Relaxed structures: I41/amd YVO4(100) on I41/a NbO2(100)

2 cells of YVO4(100) on 1 of NbO2(100), with [001] along [001]; the film is strained by −3.7% and −4.7% in the plane and +2.6% along its normal. The learned potential PET-MAD placed the film on the substrate, for up to three pairs of terminations. DFT then relaxed up to 6 Å on each side of the interface, with the rest of the substrate held and the rest of the film rigid, and the same atoms of each slab alone.

The interface (64 Nb, 224 O, 24 V and 24 Y atoms), relaxed in r2SCAN+rVV10:
336
Lattice="5.9858 0 0 0 13.6852 0 0 0 64" pbc="T T F"
O 2.247 1.688 7.798
O 5.225 1.68 7.773
O 2.239 8.528 7.799
O 5.245 8.522 7.773
O 3.689 6.521 8.843
O 0.797 13.363 8.838
Nb 0.73 1.835 8.931
O 3.688 3.659 8.888
O 0.794 6.401 8.938
Nb 3.754 8.677 8.933
O 0.803 10.501 8.887
O 3.689 13.244 8.941
Nb 3.747 1.511 8.986
O 0.775 3.794 8.983
Nb 0.737 8.352 8.983
O 3.709 10.637 8.98
Nb 5.046 5.095 9.293
Nb 5.429 11.939 9.284
Nb 2.394 5.099 9.462
Nb 2.096 11.942 9.465
O 2.241 1.684 10.401
O 5.243 1.673 10.388
O 2.243 8.525 10.402
O 5.228 8.515 10.387
O 5.508 5.253 11.079
O 4.971 12.094 11.073
O 2.179 5.16 11.277
O 2.309 12 11.279
Nb 2.046 1.789 12.438
O 3.749 3.117 12.424
Nb 2.44 8.63 12.436
O 0.732 9.96 12.423
O 0.789 0.217 12.464
O 3.704 0.452 12.494
O 0.727 3.298 12.491
Nb 3.945 5.079 12.489
O 3.696 7.058 12.467
O 0.78 7.298 12.498
O 3.75 10.142 12.489
Nb 0.543 11.921 12.489
Nb 5.366 1.757 12.659
Nb 0.636 5.369 12.689
Nb 5.105 8.603 12.661
Nb 3.858 12.209 12.684
O 2.236 5.128 13.923
O 2.253 11.971 13.923
O 5.288 5.133 14.08
O 5.187 11.976 14.08
O 2.295 1.71 14.429
O 2.194 8.552 14.429
O 5.229 1.714 14.586
O 5.246 8.557 14.586
Nb 2.424 5.131 15.834
Nb 2.066 11.974 15.834
Nb 3.587 1.562 15.96
Nb 0.927 1.842 15.964
O 3.792 3.596 15.966
O 0.74 3.753 15.962
O 0.733 6.486 15.959
O 3.807 6.674 15.971
Nb 0.902 8.405 15.96
Nb 3.562 8.685 15.964
O 0.698 10.439 15.966
O 3.749 10.595 15.962
O 3.756 13.328 15.959
O 0.683 13.516 15.971
Nb 5.084 5.126 16.114
Nb 5.391 11.969 16.114
O 5.222 1.717 17.319
O 5.253 8.56 17.319
O 2.31 1.705 17.507
O 2.179 8.548 17.507
O 2.179 5.137 17.845
O 2.31 11.98 17.845
O 5.253 5.126 18.033
O 5.222 11.968 18.033
Nb 5.391 1.716 19.238
Nb 5.084 8.559 19.238
O 0.683 0.169 19.381
O 3.756 0.357 19.393
O 3.749 3.09 19.39
O 0.698 3.247 19.386
Nb 3.562 5.001 19.387
Nb 0.902 5.28 19.392
O 3.807 7.011 19.381
O 0.733 7.2 19.393
O 0.74 9.933 19.39
O 3.792 10.089 19.386
Nb 0.927 11.843 19.387
Nb 3.587 12.123 19.392
Nb 2.066 1.711 19.518
Nb 2.424 8.554 19.518
O 5.246 5.128 20.766
O 5.229 11.971 20.766
O 2.194 5.133 20.923
O 2.295 11.976 20.923
O 5.187 1.71 21.272
O 5.288 8.552 21.272
O 2.253 1.714 21.429
O 2.236 8.557 21.429
Nb 5.059 5.131 22.677
Nb 5.416 11.974 22.677
Nb 3.895 1.562 22.802
Nb 0.569 1.842 22.807
O 3.69 3.596 22.809
O 0.756 3.753 22.804
O 0.763 6.486 22.802
O 3.676 6.674 22.813
Nb 0.595 8.405 22.802
Nb 3.92 8.685 22.807
O 0.799 10.439 22.809
O 3.733 10.595 22.804
O 3.726 13.328 22.802
O 0.814 13.516 22.813
Nb 2.398 5.126 22.956
Nb 2.091 11.969 22.956
O 2.26 1.717 24.162
O 2.229 8.56 24.162
O 5.172 1.705 24.35
O 5.303 8.548 24.35
O 5.303 5.137 24.688
O 5.172 11.98 24.688
O 2.229 5.126 24.875
O 2.26 11.968 24.875
Nb 2.091 1.716 26.081
Nb 2.398 8.559 26.081
O 0.814 0.169 26.224
O 3.726 0.357 26.236
O 3.733 3.09 26.233
O 0.799 3.247 26.228
Nb 3.92 5.001 26.23
Nb 0.595 5.28 26.235
O 3.676 7.011 26.224
O 0.763 7.2 26.236
O 0.756 9.933 26.233
O 3.69 10.089 26.228
Nb 0.569 11.843 26.23
Nb 3.895 12.123 26.235
Nb 5.416 1.711 26.361
Nb 5.059 8.554 26.361
O 2.236 5.128 27.608
O 2.253 11.971 27.608
O 5.288 5.133 27.765
O 5.187 11.976 27.765
O 2.295 1.71 28.114
O 2.194 8.552 28.114
O 5.229 1.714 28.271
O 5.246 8.557 28.271
Nb 2.351 5.131 29.529
Nb 3.578 1.553 29.639
Nb 0.943 1.824 29.63
O 3.749 6.665 29.617
Nb 0.921 8.457 29.633
Nb 3.55 8.712 29.593
Nb 2.062 11.978 29.641
O 3.758 13.353 29.639
O 3.76 3.611 29.694
O 0.704 3.795 29.745
Nb 5.027 5.138 29.741
O 0.654 10.375 29.685
O 3.756 10.604 29.676
O 0.682 13.567 29.662
O 0.708 6.464 29.778
Nb 5.405 11.985 29.795
O 5.177 8.478 30.931
O 5.261 1.701 30.98
O 2.298 1.735 31.201
O 2.264 8.524 31.187
O 2.402 5.229 31.686
O 2.438 12.068 31.677
O 5.073 5.2 31.782
O 4.994 12.061 31.775
Nb 0.809 5.354 32.749
Nb 5.097 8.571 32.746
Nb 0.762 11.863 32.659
Nb 5.356 1.739 32.819
O 0.683 3.259 32.841
O 0.745 0.219 33.025
O 0.676 9.871 32.964
O 3.736 0.465 33.219
Nb 2.037 1.788 33.196
O 3.844 3.097 33.246
O 0.731 7.303 33.174
Nb 2.436 8.633 33.168
O 3.855 10.079 33.171
O 3.771 7.117 33.283
Nb 3.78 5.061 33.511
Nb 3.734 12.193 33.465
O 2.044 11.7 34.113
O 1.978 4.937 34.157
O 5.496 5.159 34.321
O 5.433 11.99 34.31
O 2.358 2.052 35.208
O 2.474 8.893 35.246
O 3.576 5.657 35.563
O 3.485 12.731 35.578
O 4.989 0.964 36.142
V 3.728 2.11 36.4
O 4.924 7.749 36.368
V 3.729 8.962 36.499
O 4.807 10.278 36.542
O 4.796 3.434 36.601
O 1.32 6.857 36.747
Y 5.392 12.43 36.684
V 2.439 5.579 36.821
Y 5.435 5.562 36.755
Y 0.765 9.006 36.846
O 1.345 11.111 36.777
V 2.397 12.449 36.841
O 1.255 0.011 36.901
Y 0.76 2.167 36.869
O 1.364 4.262 36.874
O 2.932 1.971 37.892
O 2.885 8.905 37.957
O 3.459 12.419 38.145
O 3.455 5.664 38.154
O 0.533 2.075 39.043
O 5.821 5.549 39.033
O 0.509 8.915 39.026
O 5.813 12.366 39.02
Y 2.481 2.087 40.328
O 4.382 3.382 40.323
O 1.948 4.218 40.345
Y 2.469 8.937 40.349
O 4.375 10.224 40.345
O 4.382 0.807 40.374
V 5.469 2.094 40.385
V 0.863 5.517 40.374
Y 3.867 5.519 40.412
O 1.946 6.811 40.41
O 4.374 7.655 40.383
V 5.463 8.938 40.384
O 1.938 11.062 40.35
V 0.852 12.359 40.362
Y 3.86 12.357 40.408
O 1.942 13.651 40.386
O 0.49 2.097 41.721
O 5.837 5.511 41.72
O 0.49 8.939 41.721
O 5.837 12.354 41.72
O 2.844 2.094 42.663
O 3.483 5.515 42.662
O 2.844 8.937 42.663
O 3.483 12.357 42.662
O 4.96 0.819 44.008
Y 0.884 2.094 44.013
V 3.859 2.093 44.013
O 4.96 3.367 44.018
O 1.37 4.242 44.015
V 2.469 5.516 44.013
Y 5.443 5.514 44.013
O 1.364 6.788 44.012
O 4.96 7.662 44.008
Y 0.884 8.936 44.013
V 3.859 8.936 44.013
O 4.96 10.21 44.018
O 1.37 11.084 44.015
V 2.469 12.359 44.013
Y 5.443 12.357 44.013
O 1.364 13.63 44.012
O 2.844 2.09 45.364
O 3.483 5.518 45.364
O 2.844 8.933 45.364
O 3.483 12.361 45.364
O 0.49 2.094 46.306
O 5.837 5.516 46.307
O 0.49 8.936 46.306
O 5.837 12.358 46.307
O 4.363 0.82 47.659
Y 2.45 2.093 47.657
V 5.462 2.095 47.657
O 4.357 3.366 47.656
O 1.967 4.241 47.652
V 0.866 5.514 47.657
Y 3.877 5.515 47.657
O 1.967 6.789 47.662
O 4.363 7.663 47.659
Y 2.45 8.935 47.657
V 5.462 8.938 47.657
O 4.357 10.209 47.656
O 1.967 11.083 47.652
V 0.866 12.357 47.657
Y 3.877 12.358 47.657
O 1.967 13.632 47.662
O 0.49 2.097 49.008
O 5.837 5.511 49.008
O 0.49 8.939 49.008
O 5.837 12.354 49.008
O 3.483 5.515 49.95
O 3.483 12.357 49.95
O 2.844 2.094 49.95
O 2.844 8.937 49.95
O 4.941 0.804 51.274
Y 0.868 2.093 51.319
V 3.86 2.094 51.283
O 4.942 3.384 51.284
O 1.389 4.226 51.285
V 2.47 5.516 51.284
Y 5.462 5.515 51.322
O 1.386 6.804 51.279
O 4.941 7.646 51.274
Y 0.868 8.936 51.319
V 3.86 8.936 51.283
O 4.942 10.226 51.284
O 1.389 11.068 51.285
V 2.47 12.358 51.284
Y 5.462 12.357 51.322
O 1.386 13.647 51.279
O 2.837 2.089 52.629
O 3.493 5.519 52.63
O 2.837 8.931 52.629
O 3.493 12.361 52.63
O 0.448 2.086 53.608
O 5.883 5.516 53.611
O 0.448 8.928 53.608
O 5.883 12.358 53.611
Y 2.447 2.089 54.844
Y 3.881 5.511 54.844
Y 2.447 8.932 54.844
Y 3.881 12.354 54.844
V 5.489 2.09 55.037
V 0.84 5.512 55.042
V 5.489 8.933 55.037
V 0.84 12.355 55.042
O 4.356 0.813 55.097
O 4.354 3.367 55.09
O 1.974 4.234 55.092
O 1.976 6.789 55.105
O 4.356 7.655 55.097
O 4.354 10.209 55.09
O 1.974 11.076 55.092
O 1.976 13.632 55.105
O 0.633 2.093 56.241
O 5.693 5.509 56.243
O 0.633 8.936 56.241
O 5.693 12.352 56.243

The strained slab of I41/amd YVO4(100) alone (96 O, 24 V and 24 Y atoms), relaxed in r2SCAN+rVV10:
144
Lattice="5.9858 0 0 0 13.6852 0 0 0 34.56" pbc="T T F"
O 2.674 2.112 6.868
O 3.596 5.525 6.868
O 2.675 8.956 6.867
O 3.596 12.37 6.868
O 4.934 0.828 8.026
O 4.935 3.39 8.034
O 1.337 4.249 8.039
O 1.336 6.811 8.024
O 4.935 7.671 8.024
O 4.934 10.232 8.036
O 1.337 11.092 8.035
O 1.337 13.653 8.027
V 3.799 2.109 8.076
V 2.472 5.531 8.076
V 3.799 8.951 8.075
V 2.472 12.373 8.076
Y 0.854 2.108 8.265
Y 5.417 5.531 8.265
Y 0.854 8.951 8.265
Y 5.417 12.373 8.265
O 2.862 2.105 9.508
O 3.41 5.537 9.508
O 2.862 8.946 9.508
O 3.41 12.377 9.508
O 0.472 2.106 10.482
O 5.799 5.537 10.482
O 0.472 8.948 10.482
O 5.799 12.378 10.482
O 4.355 0.818 11.839
Y 2.442 2.11 11.79
V 5.435 2.11 11.83
O 4.354 3.403 11.83
O 1.917 4.24 11.83
V 0.836 5.532 11.83
Y 3.829 5.532 11.789
O 1.917 6.824 11.84
O 4.355 7.661 11.839
Y 2.442 8.953 11.789
V 5.435 8.953 11.83
O 4.354 10.245 11.83
O 1.917 11.082 11.831
V 0.836 12.374 11.83
Y 3.829 12.374 11.789
O 1.917 13.666 11.838
O 0.462 2.114 13.165
O 5.809 5.529 13.165
O 0.462 8.957 13.165
O 5.809 12.371 13.165
O 2.816 2.111 14.108
O 3.455 5.532 14.107
O 2.816 8.954 14.108
O 3.455 12.375 14.107
O 4.932 0.837 15.453
Y 0.856 2.111 15.458
V 3.831 2.11 15.458
O 4.931 3.385 15.463
O 1.342 4.259 15.46
V 2.441 5.534 15.458
Y 5.415 5.532 15.458
O 1.336 6.805 15.457
O 4.932 7.679 15.453
Y 0.856 8.954 15.458
V 3.831 8.953 15.458
O 4.931 10.227 15.463
O 1.342 11.101 15.46
V 2.441 12.376 15.458
Y 5.415 12.374 15.458
O 1.336 13.648 15.457
O 2.816 2.107 16.809
O 3.455 5.535 16.809
O 2.816 8.95 16.809
O 3.455 12.378 16.809
O 0.462 2.111 17.751
O 5.809 5.533 17.752
O 0.462 8.954 17.751
O 5.809 12.375 17.752
O 4.335 0.837 19.104
Y 2.422 2.11 19.102
V 5.434 2.112 19.102
O 4.329 3.384 19.1
O 1.939 4.258 19.097
V 0.838 5.532 19.102
Y 3.849 5.532 19.102
O 1.938 6.806 19.107
O 4.335 7.68 19.104
Y 2.422 8.953 19.102
V 5.434 8.955 19.102
O 4.329 10.226 19.1
O 1.939 11.101 19.097
V 0.838 12.374 19.102
Y 3.849 12.375 19.102
O 1.938 13.649 19.107
O 0.462 2.114 20.453
O 5.809 5.529 20.453
O 0.462 8.957 20.453
O 5.809 12.371 20.453
O 2.816 2.111 21.395
O 3.455 5.532 21.395
O 2.816 8.954 21.395
O 3.455 12.375 21.395
O 4.913 0.821 22.719
V 3.832 2.111 22.728
O 4.914 3.401 22.729
O 1.361 4.243 22.73
V 2.442 5.533 22.729
O 1.358 6.821 22.724
O 4.913 7.664 22.719
V 3.832 8.954 22.728
O 4.914 10.244 22.729
O 1.361 11.086 22.73
V 2.442 12.376 22.729
O 1.358 13.664 22.724
Y 0.84 2.111 22.764
Y 5.434 5.532 22.767
Y 0.84 8.953 22.764
Y 5.434 12.375 22.767
O 2.809 2.106 24.074
O 3.465 5.536 24.075
O 2.809 8.949 24.074
O 3.465 12.379 24.075
O 0.419 2.103 25.052
O 5.855 5.533 25.056
O 0.419 8.946 25.052
O 5.855 12.376 25.056
Y 2.419 2.106 26.289
Y 3.852 5.528 26.289
Y 2.419 8.949 26.289
Y 3.852 12.371 26.289
O 4.328 0.83 26.542
V 5.461 2.107 26.482
O 4.326 3.384 26.535
O 1.946 4.251 26.537
V 0.812 5.529 26.487
O 1.948 6.806 26.55
O 4.328 7.673 26.542
V 5.461 8.95 26.482
O 4.326 10.227 26.535
O 1.946 11.094 26.537
V 0.812 12.372 26.487
O 1.948 13.649 26.55
O 0.605 2.111 27.686
O 5.665 5.527 27.689
O 0.605 8.953 27.686
O 5.665 12.369 27.689

The interface (64 Nb, 224 O, 24 V and 24 Y atoms), relaxed in r2SCAN+rVV10:
336
Lattice="5.9858 0 0 0 13.6852 0 0 0 64" pbc="T T F"
O 2.233 5.157 7.809
O 5.246 5.159 7.774
O 2.253 11.996 7.81
O 5.226 12.002 7.774
O 0.7 0.311 8.833
O 3.791 7.154 8.835
O 3.783 0.438 8.931
O 0.696 3.177 8.864
Nb 3.761 5 8.933
O 0.705 7.281 8.932
O 3.791 10.02 8.865
Nb 0.722 11.843 8.932
O 3.759 3.042 8.963
Nb 0.733 5.329 8.993
O 0.723 9.885 8.966
Nb 3.751 12.172 8.994
Nb 2.052 1.737 9.271
Nb 2.44 8.581 9.267
Nb 5.388 1.738 9.444
Nb 5.089 8.579 9.449
O 5.229 5.137 10.394
O 2.248 5.172 10.409
O 2.238 12.019 10.408
O 5.244 11.978 10.394
O 2.506 1.6 11.066
O 1.983 8.455 11.064
O 5.174 1.679 11.253
O 5.3 8.516 11.258
O 0.76 3.716 12.44
O 3.723 10.561 12.438
Nb 0.946 1.758 12.482
O 3.784 3.545 12.483
Nb 2.452 5.073 12.454
O 0.725 6.392 12.491
O 3.836 6.625 12.493
Nb 3.54 8.605 12.48
O 0.708 10.391 12.484
Nb 2.036 11.924 12.454
O 3.765 13.233 12.492
O 0.636 13.468 12.493
Nb 3.626 1.474 12.669
Nb 5.11 5.058 12.666
Nb 0.864 8.317 12.667
Nb 5.362 11.897 12.666
O 5.222 1.717 13.895
O 5.253 8.56 13.895
O 2.31 1.705 14.083
O 2.179 8.548 14.083
O 2.179 5.137 14.42
O 2.31 11.98 14.42
O 5.253 5.126 14.608
O 5.222 11.968 14.608
Nb 5.391 1.716 15.814
Nb 5.084 8.559 15.814
O 0.683 0.169 15.957
O 3.756 0.357 15.969
O 3.749 3.09 15.966
O 0.698 3.247 15.961
Nb 3.562 5.001 15.963
Nb 0.902 5.28 15.968
O 3.807 7.011 15.957
O 0.733 7.2 15.969
O 0.74 9.933 15.966
O 3.792 10.089 15.961
Nb 0.927 11.843 15.963
Nb 3.587 12.123 15.968
Nb 2.066 1.711 16.094
Nb 2.424 8.554 16.094
O 5.246 5.128 17.341
O 5.229 11.971 17.341
O 2.194 5.133 17.498
O 2.295 11.976 17.498
O 5.187 1.71 17.848
O 5.288 8.552 17.848
O 2.253 1.714 18.004
O 2.236 8.557 18.004
Nb 5.059 5.131 19.252
Nb 5.416 11.974 19.252
Nb 3.895 1.562 19.378
Nb 0.569 1.842 19.383
O 3.69 3.596 19.385
O 0.756 3.753 19.38
O 0.763 6.486 19.377
O 3.676 6.674 19.389
Nb 0.595 8.405 19.378
Nb 3.92 8.685 19.383
O 0.799 10.439 19.385
O 3.733 10.595 19.38
O 3.726 13.328 19.377
O 0.814 13.516 19.389
Nb 2.398 5.126 19.532
Nb 2.091 11.969 19.532
O 2.26 1.717 20.737
O 2.229 8.56 20.737
O 5.172 1.705 20.925
O 5.303 8.548 20.925
O 5.303 5.137 21.263
O 5.172 11.98 21.263
O 2.229 5.126 21.451
O 2.26 11.968 21.451
Nb 2.091 1.716 22.656
Nb 2.398 8.559 22.656
O 0.814 0.169 22.799
O 3.726 0.357 22.811
O 3.733 3.09 22.808
O 0.799 3.247 22.804
Nb 3.92 5.001 22.806
Nb 0.595 5.28 22.811
O 3.676 7.011 22.799
O 0.763 7.2 22.811
O 0.756 9.933 22.808
O 3.69 10.089 22.804
Nb 0.569 11.843 22.806
Nb 3.895 12.123 22.811
Nb 5.416 1.711 22.936
Nb 5.059 8.554 22.936
O 2.236 5.128 24.184
O 2.253 11.971 24.184
O 5.288 5.133 24.341
O 5.187 11.976 24.341
O 2.295 1.71 24.69
O 2.194 8.552 24.69
O 5.229 1.714 24.847
O 5.246 8.557 24.847
Nb 2.424 5.131 26.095
Nb 2.066 11.974 26.095
Nb 3.587 1.562 26.221
Nb 0.927 1.842 26.225
O 3.792 3.596 26.227
O 0.74 3.753 26.223
O 0.733 6.486 26.22
O 3.807 6.674 26.232
Nb 0.902 8.405 26.221
Nb 3.562 8.685 26.225
O 0.698 10.439 26.227
O 3.749 10.595 26.223
O 3.756 13.328 26.22
O 0.683 13.516 26.232
Nb 5.084 5.126 26.375
Nb 5.391 11.969 26.375
O 5.222 1.717 27.58
O 5.253 8.56 27.58
O 2.31 1.705 27.768
O 2.179 8.548 27.768
O 2.179 5.137 28.106
O 2.31 11.98 28.106
O 5.253 5.126 28.294
O 5.222 11.968 28.294
Nb 5.115 8.55 29.5
O 0.688 0.127 29.626
O 3.746 0.331 29.641
Nb 5.385 1.703 29.64
Nb 3.556 4.983 29.588
Nb 0.92 5.235 29.644
O 3.808 7.025 29.598
Nb 0.937 11.864 29.628
Nb 3.582 12.13 29.647
O 3.744 3.09 29.669
O 0.655 3.308 29.664
Nb 2.442 8.558 29.735
O 0.744 9.889 29.739
O 3.822 10.074 29.693
Nb 2.044 1.716 29.766
O 0.728 7.224 29.781
O 5.175 5.196 30.937
O 5.272 12.002 30.976
O 2.276 5.157 31.184
O 2.287 11.95 31.198
O 2.405 1.61 31.723
O 4.969 1.633 31.715
O 2.373 8.429 31.728
O 5.035 8.491 31.742
Nb 0.688 1.819 32.665
Nb 5.084 5.108 32.752
Nb 0.667 8.336 32.758
O 0.68 10.426 32.807
Nb 5.34 11.942 32.821
O 0.679 3.812 32.96
O 0.736 13.461 33.009
O 3.835 3.6 33.179
Nb 2.421 5.054 33.179
O 0.73 6.375 33.165
O 3.83 10.585 33.24
Nb 2.018 11.896 33.206
O 3.721 13.22 33.221
O 3.767 6.565 33.286
Nb 3.685 1.494 33.457
Nb 3.69 8.622 33.492
O 1.996 1.944 34.131
O 1.936 8.761 34.154
O 5.407 1.694 34.283
O 5.456 8.524 34.305
O 2.35 11.636 35.215
O 2.462 4.793 35.251
O 3.496 0.981 35.573
O 3.554 8.034 35.557
O 4.959 12.735 36.189
O 4.906 5.941 36.371
V 3.708 11.576 36.416
O 4.797 3.412 36.543
V 3.716 4.725 36.505
O 4.782 10.254 36.592
Y 5.387 1.263 36.691
O 1.3 6.833 36.742
V 2.391 1.248 36.825
O 1.331 2.583 36.788
Y 0.751 4.686 36.849
V 2.416 8.112 36.814
Y 5.412 8.127 36.753
O 1.34 9.428 36.873
Y 0.742 11.525 36.868
O 1.254 13.679 36.871
O 2.905 11.698 37.904
O 2.87 4.784 37.961
O 3.439 1.264 38.14
O 3.433 8.028 38.148
O 5.795 1.31 39.019
O 0.491 4.766 39.026
O 5.8 8.132 39.03
O 0.51 11.607 39.042
O 4.357 3.455 40.347
O 1.926 9.461 40.347
O 4.362 10.297 40.328
Y 2.459 11.592 40.329
O 1.925 0.029 40.383
V 0.833 1.319 40.361
Y 3.841 1.322 40.405
O 1.918 2.618 40.352
Y 2.45 4.743 40.35
V 5.444 4.744 40.384
O 4.354 6.025 40.38
O 1.927 6.869 40.402
V 0.842 8.162 40.371
Y 3.846 8.161 40.409
V 5.448 11.587 40.385
O 4.36 12.872 40.373
O 5.818 1.318 41.719
O 0.471 4.747 41.719
O 5.818 8.161 41.719
O 0.471 11.589 41.719
O 3.464 1.322 42.661
O 2.825 4.744 42.662
O 3.464 8.165 42.661
O 2.825 11.586 42.662
O 1.351 0.049 44.014
V 2.45 1.324 44.012
Y 5.424 1.321 44.012
O 1.345 2.595 44.011
O 4.941 3.469 44.007
Y 0.865 4.743 44.012
V 3.84 4.743 44.012
O 4.941 6.017 44.017
O 1.351 6.891 44.014
V 2.45 8.166 44.012
Y 5.424 8.164 44.012
O 1.345 9.438 44.011
O 4.941 10.312 44.007
Y 0.865 11.586 44.012
V 3.84 11.585 44.012
O 4.941 12.86 44.017
O 3.464 1.325 45.363
O 2.825 4.74 45.363
O 3.464 8.168 45.363
O 2.825 11.582 45.363
O 5.818 1.323 46.306
O 0.471 4.743 46.305
O 5.818 8.165 46.306
O 0.471 11.586 46.305
O 1.948 0.048 47.651
V 0.847 1.321 47.656
Y 3.858 1.322 47.656
O 1.948 2.596 47.66
O 4.344 3.47 47.658
Y 2.431 4.743 47.656
V 5.443 4.745 47.656
O 4.338 6.016 47.654
O 1.948 6.891 47.651
V 0.847 8.164 47.656
Y 3.858 8.165 47.656
O 1.948 9.439 47.66
O 4.344 10.312 47.658
Y 2.431 11.585 47.656
V 5.443 11.588 47.656
O 4.338 12.859 47.654
O 5.818 1.318 49.007
O 0.471 4.747 49.007
O 5.818 8.161 49.007
O 0.471 11.589 49.007
O 3.464 1.322 49.949
O 2.825 4.744 49.949
O 3.464 8.165 49.949
O 2.825 11.586 49.949
O 1.37 0.033 51.284
V 2.451 1.323 51.283
Y 5.443 1.322 51.321
O 1.367 2.611 51.278
O 4.922 3.454 51.273
Y 0.849 4.743 51.318
V 3.841 4.744 51.282
O 4.923 6.034 51.283
O 1.37 6.876 51.284
V 2.451 8.165 51.283
Y 5.443 8.165 51.321
O 1.367 9.454 51.278
O 4.922 10.296 51.273
Y 0.849 11.586 51.318
V 3.841 11.586 51.282
O 4.923 12.876 51.283
O 3.474 1.326 52.63
O 2.818 4.739 52.628
O 3.474 8.168 52.63
O 2.818 11.581 52.628
O 5.864 1.323 53.61
O 0.429 4.735 53.606
O 5.864 8.166 53.61
O 0.429 11.578 53.606
Y 3.862 1.318 54.843
Y 2.428 4.739 54.843
Y 3.862 8.161 54.843
Y 2.428 11.582 54.843
V 0.821 1.319 55.041
V 5.47 4.74 55.036
V 0.821 8.162 55.041
V 5.47 11.582 55.036
O 1.955 0.041 55.091
O 1.957 2.596 55.104
O 4.337 3.462 55.096
O 4.335 6.016 55.089
O 1.955 6.883 55.091
O 1.957 9.439 55.104
O 4.337 10.305 55.096
O 4.335 12.859 55.089
O 5.674 1.317 56.242
O 0.614 4.743 56.24
O 5.674 8.159 56.242
O 0.614 11.586 56.24
